Relaxed structures: Fm-3m Rh(111) on Pm-3m PdCu3(111)

4 cells of Rh(111) on 1 of PdCu3(111), with [1-10] along [10-1]; the film is strained by −3.4% and −3.4% in the plane and +2.1% along its normal. The learned potential PET-MAD placed the film on the substrate, for up to three pairs of terminations. DFT then relaxed up to 6 Å on each side of the interface, with the rest of the substrate held and the rest of the film rigid, and the same atoms of each slab alone.

The interface (Cu18Pd6Rh24), relaxed in r2SCAN+rVV10:
48
Lattice="5.1834 0 0 -2.5917 4.489 0 0 0 38.4" pbc="T T F"
Pd 2.592 1.5 7.329
Cu -0.001 1.469 7.383
Cu -1.323 3.76 7.385
Cu 1.32 3.759 7.383
Cu 1.304 0.757 9.449
Cu 3.878 0.756 9.448
Pd 0 2.996 9.449
Cu 2.591 2.986 9.448
Pd 0.001 0.002 11.535
Cu 2.592 0 11.545
Cu -1.296 2.246 11.545
Cu 1.293 2.248 11.546
Cu 0.001 1.497 13.644
Pd 2.593 1.497 13.634
Cu -1.294 3.74 13.644
Cu 1.295 3.74 13.643
Cu 1.307 0.746 15.733
Cu 3.887 0.748 15.733
Cu 2.599 2.986 15.732
Pd 0.007 2.988 15.755
Pd -2.591 4.488 17.799
Cu 2.592 0.016 17.85
Cu 1.314 2.234 17.851
Cu 3.873 2.235 17.85
Rh -0.005 1.502 20.041
Rh 2.588 1.498 20.016
Rh -1.295 3.74 20.038
Rh 1.288 3.74 20.041
Rh 1.294 0.75 22.241
Rh 3.883 0.751 22.244
Rh -0.004 2.995 22.249
Rh 2.589 2.993 22.241
Rh 2.585 0.005 24.464
Rh 5.177 0.004 24.461
Rh 1.29 2.248 24.461
Rh 3.88 2.247 24.464
Rh -0.012 1.504 26.698
Rh 2.58 1.504 26.698
Rh -1.308 3.748 26.698
Rh 1.284 3.748 26.698
Rh 1.28 0.749 28.903
Rh 3.871 0.749 28.903
Rh -0.016 2.993 28.903
Rh 2.576 2.993 28.903
Rh 2.576 0.003 31.101
Rh 5.168 0.003 31.101
Rh 1.28 2.247 31.101
Rh 3.872 2.247 31.101

The strained slab of Fm-3m Rh(111) alone (Rh24), relaxed in r2SCAN+rVV10:
24
Lattice="5.1834 0 0 -2.5917 4.489 0 0 0 25.6" pbc="T T F"
Rh -0.002 1.498 7.282
Rh 2.59 1.498 7.282
Rh -1.298 3.743 7.282
Rh 1.294 3.743 7.282
Rh 1.29 0.748 9.476
Rh 3.882 0.748 9.476
Rh -0.006 2.993 9.476
Rh 2.586 2.993 9.476
Rh 2.583 0.002 11.681
Rh 5.175 0.002 11.681
Rh 1.288 2.246 11.681
Rh 3.879 2.246 11.681
Rh -0.008 1.499 13.915
Rh 2.584 1.499 13.915
Rh -1.304 3.744 13.915
Rh 1.288 3.744 13.915
Rh 1.284 0.744 16.12
Rh 3.875 0.744 16.12
Rh -0.012 2.988 16.12
Rh 2.579 2.988 16.12
Rh 1.284 2.242 18.318
Rh 3.876 2.242 18.318
Rh -0.012 4.487 18.318
Rh 2.58 4.487 18.318
